Relaxed surfaces of HfNiW3O12 (P213)

Miller indices refer to the conventional cell with roughly a = 10.8 Å. A slab's termination, or an adsorbate's site, needn't be the most stable one. Unless it was free, the lattice is the bulk crystal's, which may come from another functional.

A (100) slab (4 Hf, 4 Ni, 48 O and 12 W atoms), relaxed in HSE06+D4 with the first 34 atoms held:
68
Lattice="10.8124 0 0 0 10.8124 0 0 0 27.3329" pbc="T T F"
O 7.853 5.508 6.173
O 0.522 3.042 6.671
O 6.889 3.03 7.246
O 3.197 5.88 7.505
W 7.78 4.54 7.578
O 0.737 0.65 7.928
W 10.67 2.426 8.12
O 9.428 4.104 8.144
O 9.051 1.524 8.221
Ni 7.221 1.613 8.5
O 2.004 8.224 8.765
O 6.931 5.44 8.936
W 2.937 6.605 9.019
Hf 0.918 9.895 8.95
O 7.356 10.717 9.449
O 0.59 3.011 9.632
O 9.964 9.357 9.601
O 5.783 2.145 9.726
O 4.56 6.959 9.738
O 7.349 7.985 10.006
O 2.147 5.417 10.053
W 8.273 9.509 10.293
O 1.495 0.052 10.541
O 3.116 2.792 10.617
Hf 6.308 6.308 10.616
W 4.826 2.867 11.016
Ni 1.494 3.912 11.208
O 5.354 4.579 11.208
O 7.985 5.699 11.656
O 10.802 5.067 11.861
O 8.198 9.909 12.003
W 1.303 0.58 12.253
O 0.903 2.29 12.328
O 5.699 7.349 12.292
O 5.111 1.976 12.531
W 9.496 5.956 12.555
O 9.88 7.653 12.585
O 2.561 4.597 12.979
O 0.056 10.442 12.992
O 2.833 0.308 13.119
O 5.431 9.993 13.507
W 5.902 8.292 13.796
Ni 9.285 9.353 13.775
Hf 4.555 0.881 14.232
O 9.215 5.244 14.205
O 7.575 8.24 14.258
W 2.634 4.111 14.642
O 8.732 0.246 14.724
O 3.392 2.52 14.739
O 6.244 1.593 15.126
O 4.894 7.62 15.058
O 0.949 3.988 15.352
O 10.083 8.514 15.355
O 3.666 5.187 15.54
W 7.882 1.285 15.838
Hf 9.93 4.485 15.852
O 3.926 10.787 15.872
O 8.796 2.88 16.179
O 1.732 6.923 16.376
Ni 3.613 6.963 16.377
O 1.398 9.514 16.622
W 0.162 7.809 16.709
O 10.031 6.086 16.828
W 3.02 9.936 17.223
O 7.665 0.438 17.284
O 3.855 8.419 17.62
O 10.547 8.33 18.27
O 2.917 0.129 18.589
